Relaxed structures from a DFT study of N2 adsorbed on bare Ge(100), with buckled dimers (p(2×2))

They can include metastable forms and reference structures, such as a clean host or a free molecule. Learned potentials proposed many of the starting structures, and made any amorphous part.

A slab (Ge56H16N2), relaxed in r2SCAN+rVV10 with the first 32 atoms held:
74
Lattice="11.3135 0 0 0 11.3135 0 0 0 27" pbc="T T F"
H 3.683 0.842 5.007
H 9.322 0.855 5
H 4.815 1.974 5.007
H 10.459 1.992 5
H 0.855 3.665 5
H 6.498 3.683 5.007
H 1.992 4.802 5
H 7.63 4.815 5.007
H 3.665 6.511 5
H 9.34 6.498 5.007
H 4.802 7.649 5
H 10.472 7.63 5.007
H 0.842 9.34 5.007
H 6.511 9.322 5
H 1.974 10.472 5.007
H 7.649 10.459 5
Ge 2.828 0 5.938
Ge 8.485 0 5.938
Ge 0 2.828 5.938
Ge 5.657 2.828 5.938
Ge 2.828 5.657 5.938
Ge 8.485 5.657 5.938
Ge 0 8.485 5.938
Ge 5.657 8.485 5.938
Ge 1.414 1.414 7.353
Ge 7.071 1.414 7.353
Ge 4.243 4.243 7.353
Ge 9.899 4.243 7.353
Ge 1.414 7.071 7.353
Ge 7.071 7.071 7.353
Ge 4.243 9.899 7.353
Ge 9.899 9.899 7.353
Ge 11.306 0.009 8.759
Ge 8.532 2.782 8.76
Ge 2.783 2.874 8.759
Ge 0.007 5.649 8.761
Ge 5.65 5.664 8.761
Ge 2.875 8.438 8.759
Ge 8.438 8.532 8.758
Ge 5.664 11.306 8.761
Ge 4.218 1.439 10.08
Ge 7.095 4.218 10.08
Ge 9.873 7.096 10.077
Ge 1.439 9.878 10.076
Ge 9.922 1.39 10.264
Ge 1.392 4.264 10.262
Ge 4.267 7.048 10.264
Ge 7.048 9.922 10.264
Ge 5.657 2.828 11.469
Ge 8.487 5.654 11.466
Ge 0.001 8.488 11.458
Ge 2.83 11.312 11.467
Ge 0.002 2.826 11.72
Ge 2.83 5.654 11.719
Ge 5.66 8.482 11.723
Ge 8.486 11.311 11.722
Ge 1.442 7.227 13.04
Ge 1.566 1.443 13.059
Ge 7.104 1.565 13.06
Ge 4.213 4.091 13.061
Ge 9.746 4.209 13.053
Ge 7.229 7.101 13.062
Ge 9.869 9.742 13.058
Ge 4.091 9.864 13.059
Ge 4.964 0.691 13.843
Ge 6.355 4.962 13.842
Ge 10.624 6.346 13.845
Ge 0.696 10.614 13.838
Ge 3.271 2.383 14.669
Ge 8.047 3.271 14.671
Ge 8.929 8.044 14.682
Ge 2.383 8.917 14.663
N 0.681 5.506 16.393
N 1.632 5.387 16.92

A slab (Ge56H16N2), relaxed in r2SCAN+rVV10 with the first 32 atoms held:
74
Lattice="11.3135 0 0 0 11.3135 0 0 0 27" pbc="T T F"
H 3.683 0.842 5.007
H 9.322 0.855 5
H 4.815 1.974 5.007
H 10.459 1.992 5
H 0.855 3.665 5
H 6.498 3.683 5.007
H 1.992 4.802 5
H 7.63 4.815 5.007
H 3.665 6.511 5
H 9.34 6.498 5.007
H 4.802 7.649 5
H 10.472 7.63 5.007
H 0.842 9.34 5.007
H 6.511 9.322 5
H 1.974 10.472 5.007
H 7.649 10.459 5
Ge 2.828 0 5.938
Ge 8.485 0 5.938
Ge 0 2.828 5.938
Ge 5.657 2.828 5.938
Ge 2.828 5.657 5.938
Ge 8.485 5.657 5.938
Ge 0 8.485 5.938
Ge 5.657 8.485 5.938
Ge 1.414 1.414 7.353
Ge 7.071 1.414 7.353
Ge 4.243 4.243 7.353
Ge 9.899 4.243 7.353
Ge 1.414 7.071 7.353
Ge 7.071 7.071 7.353
Ge 4.243 9.899 7.353
Ge 9.899 9.899 7.353
Ge 11.306 0.007 8.761
Ge 8.532 2.782 8.758
Ge 2.782 2.875 8.759
Ge 0.007 5.65 8.761
Ge 5.649 5.664 8.761
Ge 2.874 8.44 8.759
Ge 8.439 8.531 8.76
Ge 5.664 11.305 8.759
Ge 4.216 1.435 10.076
Ge 7.095 4.216 10.077
Ge 9.874 7.093 10.08
Ge 1.437 9.873 10.081
Ge 9.922 1.392 10.264
Ge 1.39 4.266 10.263
Ge 4.265 7.05 10.262
Ge 7.048 9.923 10.263
Ge 2.825 0 11.467
Ge 5.654 2.824 11.458
Ge 8.481 5.658 11.465
Ge 11.312 8.483 11.469
Ge 8.484 0.003 11.722
Ge 11.31 2.832 11.722
Ge 2.827 5.659 11.719
Ge 5.655 8.488 11.72
Ge 4.217 4.087 13.038
Ge 1.566 1.452 13.06
Ge 7.103 1.573 13.059
Ge 9.742 4.214 13.06
Ge 7.226 7.106 13.051
Ge 1.446 7.223 13.063
Ge 9.868 9.75 13.059
Ge 4.091 9.873 13.059
Ge 4.963 0.701 13.838
Ge 6.348 4.971 13.847
Ge 10.617 6.353 13.841
Ge 0.694 10.625 13.842
Ge 3.276 2.398 14.663
Ge 8.044 3.271 14.682
Ge 8.924 8.044 14.669
Ge 2.385 8.933 14.669
N 4.991 5.824 16.361
N 4.046 5.964 16.893

A slab (Ge56H16N2), relaxed in r2SCAN+rVV10 with the first 32 atoms held:
74
Lattice="11.3135 0 0 0 11.3135 0 0 0 27" pbc="T T F"
H 3.683 0.842 5.007
H 9.322 0.855 5
H 4.815 1.974 5.007
H 10.459 1.992 5
H 0.855 3.665 5
H 6.498 3.683 5.007
H 1.992 4.802 5
H 7.63 4.815 5.007
H 3.665 6.511 5
H 9.34 6.498 5.007
H 4.802 7.649 5
H 10.472 7.63 5.007
H 0.842 9.34 5.007
H 6.511 9.322 5
H 1.974 10.472 5.007
H 7.649 10.459 5
Ge 2.828 0 5.938
Ge 8.485 0 5.938
Ge 0 2.828 5.938
Ge 5.657 2.828 5.938
Ge 2.828 5.657 5.938
Ge 8.485 5.657 5.938
Ge 0 8.485 5.938
Ge 5.657 8.485 5.938
Ge 1.414 1.414 7.353
Ge 7.071 1.414 7.353
Ge 4.243 4.243 7.353
Ge 9.899 4.243 7.353
Ge 1.414 7.071 7.353
Ge 7.071 7.071 7.353
Ge 4.243 9.899 7.353
Ge 9.899 9.899 7.353
Ge 11.305 0.007 8.759
Ge 8.532 2.782 8.76
Ge 2.782 2.876 8.758
Ge 0.007 5.649 8.762
Ge 5.65 5.664 8.761
Ge 2.875 8.438 8.76
Ge 8.439 8.531 8.759
Ge 5.664 11.306 8.761
Ge 4.217 1.44 10.077
Ge 7.095 4.218 10.08
Ge 9.874 7.094 10.081
Ge 1.436 9.874 10.076
Ge 9.924 1.392 10.263
Ge 1.393 4.265 10.264
Ge 4.266 7.047 10.263
Ge 7.05 9.922 10.262
Ge 5.659 2.826 11.465
Ge 8.485 5.656 11.47
Ge 0.002 8.483 11.467
Ge 2.825 11.312 11.459
Ge 0.003 2.827 11.722
Ge 2.832 5.654 11.722
Ge 5.66 8.484 11.719
Ge 8.488 11.312 11.72
Ge 4.087 9.872 13.04
Ge 1.574 1.447 13.059
Ge 7.105 1.568 13.051
Ge 4.215 4.086 13.06
Ge 9.749 4.21 13.06
Ge 7.224 7.104 13.064
Ge 1.45 7.222 13.059
Ge 9.874 9.748 13.059
Ge 4.969 0.69 13.847
Ge 6.354 4.961 13.842
Ge 10.623 6.349 13.843
Ge 0.702 10.62 13.838
Ge 3.272 2.388 14.682
Ge 8.043 3.266 14.669
Ge 8.934 8.043 14.67
Ge 2.396 8.931 14.663
N 5.826 10.647 16.366
N 5.952 9.698 16.894

A slab (Ge56H16N2), relaxed in r2SCAN+rVV10 with the first 32 atoms held:
74
Lattice="11.3135 0 0 0 11.3135 0 0 0 27" pbc="T T F"
H 3.683 0.842 5.007
H 9.322 0.855 5
H 4.815 1.974 5.007
H 10.459 1.992 5
H 0.855 3.665 5
H 6.498 3.683 5.007
H 1.992 4.802 5
H 7.63 4.815 5.007
H 3.665 6.511 5
H 9.34 6.498 5.007
H 4.802 7.649 5
H 10.472 7.63 5.007
H 0.842 9.34 5.007
H 6.511 9.322 5
H 1.974 10.472 5.007
H 7.649 10.459 5
Ge 2.828 0 5.938
Ge 8.485 0 5.938
Ge 0 2.828 5.938
Ge 5.657 2.828 5.938
Ge 2.828 5.657 5.938
Ge 8.485 5.657 5.938
Ge 0 8.485 5.938
Ge 5.657 8.485 5.938
Ge 1.414 1.414 7.353
Ge 7.071 1.414 7.353
Ge 4.243 4.243 7.353
Ge 9.899 4.243 7.353
Ge 1.414 7.071 7.353
Ge 7.071 7.071 7.353
Ge 4.243 9.899 7.353
Ge 9.899 9.899 7.353
Ge 11.305 0.007 8.759
Ge 8.531 2.782 8.76
Ge 2.782 2.876 8.758
Ge 0.007 5.649 8.762
Ge 5.65 5.664 8.761
Ge 2.875 8.438 8.759
Ge 8.439 8.531 8.759
Ge 5.664 11.306 8.761
Ge 4.217 1.44 10.077
Ge 7.095 4.218 10.08
Ge 9.874 7.095 10.081
Ge 1.436 9.874 10.076
Ge 9.923 1.391 10.263
Ge 1.392 4.265 10.264
Ge 4.266 7.047 10.263
Ge 7.05 9.921 10.262
Ge 5.659 2.826 11.464
Ge 8.485 5.656 11.47
Ge 0.001 8.483 11.467
Ge 2.825 11.312 11.459
Ge 0.003 2.826 11.722
Ge 2.832 5.653 11.722
Ge 5.659 8.484 11.719
Ge 8.488 11.312 11.72
Ge 4.086 9.871 13.04
Ge 1.573 1.446 13.059
Ge 7.104 1.568 13.05
Ge 4.214 4.085 13.06
Ge 9.749 4.209 13.06
Ge 7.223 7.102 13.063
Ge 1.45 7.222 13.059
Ge 9.872 9.748 13.059
Ge 4.968 0.69 13.848
Ge 6.353 4.96 13.841
Ge 10.623 6.349 13.842
Ge 0.7 10.62 13.838
Ge 3.27 2.387 14.682
Ge 8.042 3.265 14.669
Ge 8.933 8.041 14.669
Ge 2.396 8.931 14.663
N 5.843 10.665 16.362
N 6.033 9.73 16.896
